Relaxed structures: MgSe/MgSe0.5Te0.5 on Zn0.25Cd0.75Se(001)

Each layer is strained to the substrate's lattice, and an alloy is one quasirandom cell.

A superlattice of the two layers (Mg48Se38Te10), relaxed in r2SCAN:
96
Lattice="8.4825 0 0 0 8.4825 0 0 0 36.7981" pbc="T T T"
Mg 8.481 4.237 0.627
Mg 8.461 0.005 0.658
Mg 4.259 0.094 0.741
Mg 4.244 4.146 0.71
Se 2.098 4.224 2.141
Se 2.097 0.016 2.15
Se 6.384 0.016 2.189
Se 6.386 4.224 2.15
Mg 2.101 2.122 3.641
Mg 2.118 6.36 3.608
Mg 6.364 6.353 3.622
Mg 6.381 2.129 3.656
Se 0.004 2.123 5.132
Se 4.237 2.123 5.095
Se 0.004 6.359 5.094
Se 4.237 6.359 5.085
Mg 4.24 4.243 6.57
Mg 0.001 4.25 6.584
Mg 0 8.473 6.58
Mg 4.241 8.479 6.566
Se 2.124 4.243 8.045
Se 6.358 4.243 8.046
Se 2.124 8.48 8.045
Se 6.358 8.48 8.045
Mg 2.121 2.121 9.516
Mg 6.361 2.12 9.519
Mg 2.121 6.36 9.518
Mg 6.361 6.361 9.522
Se 0.003 2.124 10.991
Se 4.239 2.124 10.99
Se 0.003 6.357 10.991
Se 4.239 6.357 10.988
Mg 0.002 4.241 12.474
Mg 4.239 4.243 12.47
Mg 0.01 8.481 12.46
Mg 4.231 8.479 12.454
Se 6.359 4.246 13.944
Se 2.124 8.476 13.945
Se 6.359 8.477 13.904
Se 2.124 4.246 13.952
Mg 2.14 2.118 15.416
Mg 6.342 2.099 15.383
Mg 2.123 6.363 15.442
Mg 6.359 6.383 15.408
Se 8.465 2.096 16.847
Se 4.258 2.097 16.897
Se 4.258 6.387 16.905
Se 8.466 6.385 16.894
Mg 4.343 4.241 18.337
Mg 8.386 4.217 18.292
Mg 4.244 0.002 18.433
Mg 8.479 0.027 18.384
Se 2.101 0.028 19.894
Se 6.381 0.023 19.888
Te 2.105 4.218 19.942
Se 6.381 4.216 19.903
Mg 6.46 6.367 21.338
Mg 6.369 2.111 21.431
Mg 2.016 6.496 21.478
Mg 2.119 1.989 21.572
Se 4.287 2.072 22.986
Se 8.439 2.075 22.991
Te 4.284 6.411 23.034
Se 8.433 6.407 22.999
Mg 8.471 4.239 24.419
Mg 4.245 4.108 24.549
Mg 8.364 0.004 24.555
Mg 4.366 0.138 24.694
Te 2.082 0.043 26.24
Se 6.409 0.045 26.24
Te 2.076 4.198 26.232
Te 6.401 4.199 26.246
Mg 6.361 6.486 27.797
Mg 6.485 1.996 27.928
Mg 2.124 6.359 27.93
Mg 1.998 2.122 28.059
Te 4.284 2.081 29.608
Se 8.437 2.074 29.611
Te 4.286 6.408 29.623
Te 8.438 6.403 29.615
Mg 8.344 4.117 31.16
Mg 8.48 0.123 31.299
Mg 4.377 4.238 31.305
Mg 4.243 0.012 31.439
Te 2.073 4.199 32.813
Se 6.409 0.045 32.859
Se 2.074 0.052 32.854
Se 6.412 4.193 32.864
Mg 6.504 6.364 34.273
Mg 6.373 2.114 34.426
Mg 1.978 6.466 34.369
Mg 2.116 2.027 34.516
Se 4.266 2.105 35.944
Te 4.266 6.375 35.892
Se 8.461 2.105 35.958
Se 8.454 6.379 35.954
